Relaxed surfaces of Sr2NiGe3 (P6/mmm)

Miller indices refer to the conventional cell with roughly a = 8.4 Å, c = 4.7 Å. A slab's termination, or an adsorbate's site, needn't be the most stable one. Unless it was free, the lattice is the bulk crystal's, which may come from another functional.

A (20-21) slab with N added as an adsorbate (18 Ge, 1 N, 6 Ni and 12 Sr atoms), relaxed in RPBE with the first 20 atoms held:
37
Lattice="8.5485 0 0 4.2743 12.0004 0 0 0 22.3656" pbc="T T F"
Ge 8.549 10.919 6.431
Ge 2.234 4.844 6.663
Ge 6.314 4.844 6.663
Sr 2.143 1.446 7.023
Sr 6.405 1.446 7.023
Sr 4.274 7.438 7.043
Ni 4.274 10.636 6.956
Sr 8.549 7.39 7.059
Ni 4.274 4.032 7.448
Ge 6.449 10.056 7.43
Ge 10.648 10.056 7.43
Ge 8.549 3.904 7.482
Ge 4.274 2.601 9.292
Ni 8.549 2.446 9.358
Ge 6.303 8.48 9.495
Ge 10.794 8.48 9.495
Sr 2.137 5.15 9.933
Sr 6.411 5.15 9.933
Sr 4.274 11.15 9.933
Sr 8.549 11.15 9.933
Ge 6.521 1.704 10.265
Ge 2.021 1.825 10.364
Ge 8.538 7.708 10.511
Ni 4.28 7.853 10.479
Ge 6.365 0.209 12.35
Ge 2.171 0.252 12.389
Ge 4.099 6.602 12.415
Ni 8.725 6.494 12.47
N 6.452 4.116 12.64
Sr 4.345 2.943 12.798
Sr 8.517 2.887 12.828
Sr 6.347 8.971 12.803
Sr 10.573 8.956 12.893
Ni 4.27 11.677 12.88
Ge 6.608 5.809 13.222
Ge 2.088 5.461 13.327
Ge 8.53 11.453 13.461

A (20-21) slab with N added as an adsorbate (18 Ge, 1 N, 6 Ni and 12 Sr atoms), relaxed in RPBE with the first 20 atoms held:
37
Lattice="8.5485 0 0 4.2743 12.0004 0 0 0 22.3656" pbc="T T F"
Ge 8.549 10.919 6.431
Ge 2.234 4.844 6.663
Ge 6.314 4.844 6.663
Sr 2.143 1.446 7.023
Sr 6.405 1.446 7.023
Sr 4.274 7.438 7.043
Ni 4.274 10.636 6.956
Sr 8.549 7.39 7.059
Ni 4.274 4.032 7.448
Ge 6.449 10.056 7.43
Ge 10.648 10.056 7.43
Ge 8.549 3.904 7.482
Ge 4.274 2.601 9.292
Ni 8.549 2.446 9.358
Ge 6.303 8.48 9.495
Ge 10.794 8.48 9.495
Sr 2.137 5.15 9.933
Sr 6.411 5.15 9.933
Sr 4.274 11.15 9.933
Sr 8.549 11.15 9.933
Ge 6.525 1.74 10.302
Ge 2.03 1.828 10.369
Ni 4.26 7.848 10.503
Ge 8.563 7.743 10.592
Ni 8.297 6.137 12.295
Ge 2.193 0.282 12.419
Ge 6.388 0.283 12.421
N 7 4.737 12.442
Ge 4.033 6.46 12.378
Sr 4.446 3.041 12.686
Sr 8.56 2.869 12.784
Sr 6.356 8.935 12.81
Sr 10.609 8.96 12.872
Ni 4.292 11.67 12.889
Ge 10.423 5.614 13.229
Ge 8.547 11.464 13.465
Ge 6.267 5.74 13.836

A (20-21) slab with N added as an adsorbate (18 Ge, 1 N, 6 Ni and 12 Sr atoms), relaxed in RPBE with the first 20 atoms held:
37
Lattice="8.5485 0 0 4.2743 12.0004 0 0 0 22.3656" pbc="T T F"
Ge 8.549 10.919 6.431
Ge 2.234 4.844 6.663
Ge 6.314 4.844 6.663
Sr 2.143 1.446 7.023
Sr 6.405 1.446 7.023
Sr 4.274 7.438 7.043
Ni 4.274 10.636 6.956
Sr 8.549 7.39 7.059
Ni 4.274 4.032 7.448
Ge 6.449 10.056 7.43
Ge 10.648 10.056 7.43
Ge 8.549 3.904 7.482
Ge 4.274 2.601 9.292
Ni 8.549 2.446 9.358
Ge 6.303 8.48 9.495
Ge 10.794 8.48 9.495
Sr 2.137 5.15 9.933
Sr 6.411 5.15 9.933
Sr 4.274 11.15 9.933
Sr 8.549 11.15 9.933
Ge 2.036 1.793 10.361
Ge 6.513 1.793 10.361
Ge 8.549 7.811 10.654
Ni 4.274 8.255 10.861
N 4.274 9.555 12.162
Ge 4.274 6.245 12.301
Ni 8.549 6.212 12.372
Ge 2.11 0.352 12.548
Ge 6.439 0.352 12.548
Sr 4.274 2.869 12.818
Sr 8.549 2.872 12.806
Ni 4.274 11.207 12.786
Sr 6.488 8.796 13.018
Sr 10.609 8.796 13.018
Ge 2.058 5.417 13.199
Ge 6.49 5.417 13.199
Ge 8.549 11.38 13.411

A (20-21) slab (18 Ge, 6 Ni and 12 Sr atoms), relaxed in RPBE with the first 20 atoms held:
36
Lattice="8.5485 0 0 4.2743 12.0004 0 0 0 22.3656" pbc="T T F"
Ge 8.549 10.919 6.431
Ge 2.234 4.844 6.663
Ge 6.314 4.844 6.663
Sr 2.143 1.446 7.023
Sr 6.405 1.446 7.023
Sr 4.274 7.438 7.043
Ni 4.274 10.636 6.956
Sr 8.549 7.39 7.059
Ni 4.274 4.032 7.448
Ge 6.449 10.056 7.43
Ge 10.648 10.056 7.43
Ge 8.549 3.904 7.482
Ge 4.274 2.601 9.292
Ni 8.549 2.446 9.358
Ge 6.303 8.48 9.495
Ge 10.794 8.48 9.495
Sr 2.137 5.15 9.933
Sr 6.411 5.15 9.933
Sr 4.274 11.15 9.933
Sr 8.549 11.15 9.933
Ge 2.025 1.82 10.382
Ge 6.524 1.819 10.383
Ni 4.274 7.854 10.507
Ge 8.549 7.709 10.594
Ge 2.18 0.243 12.435
Ge 6.369 0.243 12.435
Ni 8.55 6.267 12.425
Ge 4.273 6.395 12.369
Sr 4.274 2.906 12.819
Sr 8.549 2.863 12.837
Sr 10.679 8.849 12.849
Sr 6.418 8.85 12.849
Ni 4.274 11.663 12.902
Ge 2.04 5.439 13.216
Ge 6.508 5.444 13.216
Ge 8.548 11.373 13.446

A (20-21) slab (24 Ge, 8 Ni and 16 Sr atoms), relaxed in r2SCAN:
48
Lattice="8.3623 0 0 4.1812 11.8105 0 0 0 25.1077" pbc="T T F"
Ge 8.362 10.864 7.735
Ge 2.179 4.832 7.967
Ge 6.183 4.832 7.967
Sr 2.097 1.496 8.232
Sr 6.265 1.496 8.232
Ni 4.181 10.581 8.188
Sr 4.181 7.404 8.254
Sr 8.362 7.357 8.27
Ni 4.181 4.035 8.682
Ge 6.298 9.999 8.661
Ge 10.427 9.999 8.661
Ge 8.362 3.929 8.775
Ge 4.181 2.666 10.523
Ni 8.362 2.481 10.585
Ge 6.162 8.428 10.655
Ge 10.563 8.428 10.655
Sr 4.181 11.045 11.089
Sr 2.082 5.161 11.179
Sr 6.281 5.161 11.179
Sr 8.362 11.052 11.153
Ge 1.988 1.854 11.55
Ge 6.375 1.854 11.55
Ni 4.181 7.71 11.609
Ge 8.362 7.666 11.675
Ge 4.181 6.318 13.433
Ni 8.362 6.274 13.499
Ge 1.988 0.319 13.557
Ge 6.375 0.319 13.557
Sr 6.263 8.823 13.929
Sr 10.462 8.823 13.929
Sr 4.181 2.932 13.954
Sr 8.362 2.939 14.019
Ge 1.98 5.556 14.453
Ge 6.382 5.556 14.453
Ni 4.181 11.503 14.523
Ge 8.362 11.318 14.585
Ge 4.181 10.055 16.332
Ge 2.117 3.985 16.447
Ge 6.246 3.985 16.447
Ni 8.362 9.949 16.426
Sr 4.181 6.627 16.838
Sr 2.097 0.677 16.876
Sr 6.265 0.677 16.876
Ni 8.362 3.403 16.919
Sr 8.362 6.58 16.854
Ge 6.361 9.152 17.141
Ge 10.364 9.152 17.141
Ge 4.181 3.12 17.373

A (0001) slab (18 Ge, 6 Ni and 12 Sr atoms), relaxed in r2SCAN with the first 16 atoms held:
36
Lattice="8.3623 0 0 -4.1812 7.242 0 0 0 29.3945" pbc="T T F"
Sr 0 0 12.365
Sr 4.181 0 12.365
Sr -2.091 3.621 12.365
Sr 2.091 3.621 12.365
Ge 2.185 1.262 14.697
Ge 6.177 1.262 14.697
Ni 4.181 2.414 14.697
Ge 0 2.524 14.697
Ge 4.181 4.718 14.697
Ni 0 4.828 14.697
Ge -1.996 5.98 14.697
Ge 1.996 5.98 14.697
Sr 0 0 17.03
Sr 4.181 0 17.03
Sr -2.091 3.621 17.03
Sr 2.091 3.621 17.03
Sr -2.091 3.621 8.049
Sr 2.091 3.621 8.049
Ge 2.239 1.221 10.008
Ge 6.123 1.221 10.008
Ni 4.181 2.498 9.983
Ni 0 4.744 9.983
Ge -1.942 6.021 10.008
Ge 1.942 6.021 10.008
Ge 0 2.407 10.062
Ge 4.181 4.835 10.062
Ni 4.181 2.34 19.304
Ni 0 4.902 19.304
Ge 2.124 1.322 19.374
Ge 6.238 1.322 19.374
Ge 0 2.624 19.427
Ge 4.181 4.618 19.427
Ge -2.057 5.92 19.374
Ge 2.057 5.92 19.374
Sr 0 0 21.287
Sr 4.181 0 21.296

A (11-21) slab (24 Ge, 8 Ni and 16 Sr atoms), relaxed in r2SCAN with the first 24 atoms held:
48
Lattice="9.5754 0 0 -1.3789 9.4756 0 0 0 26.368" pbc="T T F"
Ni 3.409 0.251 10.814
Sr 6.371 1.83 10.814
Ni -0.243 3.409 10.814
Ge 7.59 4.917 10.814
Sr 0.894 6.568 10.814
Ge 3.773 8.219 10.814
Ge 9.333 1.648 12.3
Ge 0.287 9.473 12.3
Sr 2.719 3.144 12.37
Ge 5.681 4.639 12.441
Ge 3.773 6.29 12.441
Sr 6.818 7.882 12.37
Ge 7.424 1.37 13.927
Ni 5.681 2.878 13.927
Sr 8.643 4.457 13.927
Ni 2.03 6.037 13.927
Ge 0.287 7.544 13.927
Sr 3.166 9.195 13.927
Ge 3.939 2.624 15.413
Ge 2.03 4.275 15.413
Sr 0.894 1.033 15.484
Sr 4.992 5.771 15.484
Ge 7.954 7.266 15.554
Ge 6.045 8.917 15.554
Ge 5.325 2.518 7.728
Sr 8.24 4.041 7.745
Ge 1.725 5.632 7.728
Sr 2.812 8.736 7.745
Ni 6.809 0.855 7.957
Ni -0.134 6.861 7.957
Sr 4.555 5.266 9.25
Ge 7.565 6.878 9.23
Ge 5.717 8.476 9.23
Sr 0.457 0.528 9.283
Ge 3.441 2.004 9.279
Ge 1.488 3.693 9.279
Ge 3.964 0.723 17.149
Sr 6.827 2.371 17.101
Ge 0.145 4.027 17.149
Ni 7.964 5.522 17.057
Sr 1.363 7.097 17.101
Ni 4.318 8.676 17.057
Ge 6.137 5.275 18.434
Ge 4.336 6.833 18.434
Sr 3.104 3.589 18.531
Ge 1.93 0.396 18.556
Ge 0.114 1.967 18.556
Sr 7.22 8.347 18.596

A (10-11) slab (18 Ge, 6 Ni and 12 Sr atoms), relaxed in r2SCAN:
36
Lattice="8.3623 0 0 4.1812 8.6143 0 0 0 27.165" pbc="T T F"
Sr 6.347 6.012 7.839
Ge 6.141 0.11 8.52
Ge 2.085 0.406 8.575
Ni 8.269 7.961 9.026
Ge 4.131 7.788 9.056
Sr 4.158 2.5 9.698
Sr 8.368 2.519 9.733
Ni 4.218 5.773 10.214
Ge 8.466 5.956 10.156
Ge 6.208 4.821 10.818
Ge 10.583 4.852 10.862
Sr 6.267 8.072 11.667
Sr 10.475 8.077 11.686
Ge 6.176 2.735 12.295
Ge 2.179 2.76 12.291
Ni 4.175 1.775 12.935
Ge 8.369 1.678 13.003
Sr 4.194 5.052 13.583
Sr 8.357 5.052 13.583
Ni 4.175 8.329 14.23
Ge 8.369 8.426 14.162
Ge 10.542 7.344 14.874
Ge 6.176 7.369 14.87
Sr 2.113 2.027 15.479
Sr 6.267 2.033 15.498
Ge 6.208 5.284 16.347
Ge 10.583 5.253 16.303
Ge 8.466 4.148 17.009
Ni 4.218 4.332 16.951
Sr 8.368 7.586 17.432
Sr 4.158 7.605 17.467
Ni 8.269 2.144 18.139
Ge 4.131 2.316 18.109
Ge 6.266 1.084 18.59
Ge 1.96 1.38 18.645
Sr 6.347 4.092 19.326

A (11-21) slab (48 Ge, 16 Ni and 32 Sr atoms), relaxed in r2SCAN:
96
Lattice="12.5288 0 0 0 14.484 0 0 0 27.9954" pbc="T T F"
Sr 3.638 7.242 7.737
Ge 0.6 6.03 7.772
Ge 0.6 8.454 7.772
Sr 9.865 7.242 7.867
Ge 6.662 6.039 8.004
Ge 6.662 8.445 8.004
Ge 11.575 4.822 9.229
Ge 11.575 9.662 9.229
Sr 2.142 3.62 9.265
Sr 8.395 3.623 9.334
Ni 5.238 4.798 9.299
Ni 5.238 9.686 9.299
Sr 2.142 10.864 9.265
Sr 8.395 10.861 9.334
Ge 5.293 2.532 9.435
Ge 5.293 11.952 9.435
Ni 11.381 2.634 9.685
Ni 11.381 11.85 9.685
Sr 6.889 0 10.838
Ge 10.084 1.212 10.839
Ge 3.945 5.948 10.78
Ge 3.945 8.536 10.78
Ge 10.084 13.272 10.839
Sr 0.638 0 10.882
Ge 3.716 1.29 10.875
Sr 0.742 7.242 10.932
Ge 3.716 13.194 10.875
Ge 10.064 5.968 10.973
Sr 7.026 7.242 11.002
Ge 10.064 8.516 10.973
Ni 2.342 2.393 12.379
Ge 8.687 2.538 12.432
Sr 11.827 3.629 12.435
Ge 2.434 4.698 12.412
Ge 2.434 9.786 12.412
Sr 11.827 10.855 12.435
Ge 8.687 11.946 12.432
Ni 2.342 12.091 12.379
Sr 5.57 3.629 12.487
Ni 8.697 4.855 12.463
Ni 8.697 9.629 12.463
Sr 5.57 10.855 12.487
Sr 4.116 0 13.95
Ge 1.053 1.258 13.936
Ge 1.053 13.226 13.936
Sr 10.389 0 14.024
Ge 7.194 1.264 14.017
Ge 7.384 5.978 13.979
Sr 4.189 7.242 13.971
Sr 10.462 7.242 14.046
Ge 7.384 8.506 13.979
Ge 7.194 13.22 14.017
Ge 0.996 5.984 14.06
Ge 0.996 8.5 14.06
Ni 5.881 2.387 15.532
Sr 9.008 3.613 15.509
Sr 9.008 10.871 15.509
Ni 5.881 12.097 15.532
Ge 12.144 2.544 15.584
Sr 2.751 3.613 15.56
Ge 5.891 4.704 15.564
Ni 12.235 4.849 15.616
Ni 12.235 9.635 15.616
Ge 5.891 9.78 15.564
Sr 2.751 10.871 15.56
Ge 12.144 11.94 15.584
Sr 7.552 0 16.994
Ge 4.514 1.274 17.023
Ge 4.514 13.21 17.023
Sr 1.307 0 17.063
Ge 10.861 5.952 17.12
Sr 1.411 7.242 17.114
Ge 10.861 8.532 17.12
Ge 10.633 1.294 17.216
Ge 4.493 6.03 17.157
Sr 7.689 7.242 17.157
Ge 4.493 8.454 17.157
Ge 10.633 13.19 17.216
Ni 3.197 4.608 18.31
Ni 3.197 9.876 18.31
Ge 9.284 4.71 18.56
Ge 9.284 9.774 18.56
Ni 9.34 2.444 18.697
Sr 6.183 3.619 18.662
Sr 12.435 3.622 18.731
Sr 6.183 10.865 18.662
Sr 12.435 10.862 18.731
Ni 9.34 12.04 18.697
Ge 3.003 2.42 18.767
Ge 3.003 12.064 18.767
Ge 7.916 1.203 19.992
Ge 7.916 13.281 19.992
Sr 4.713 0 20.128
Ge 1.449 1.212 20.223
Ge 1.449 13.272 20.223
Sr 10.94 0 20.259
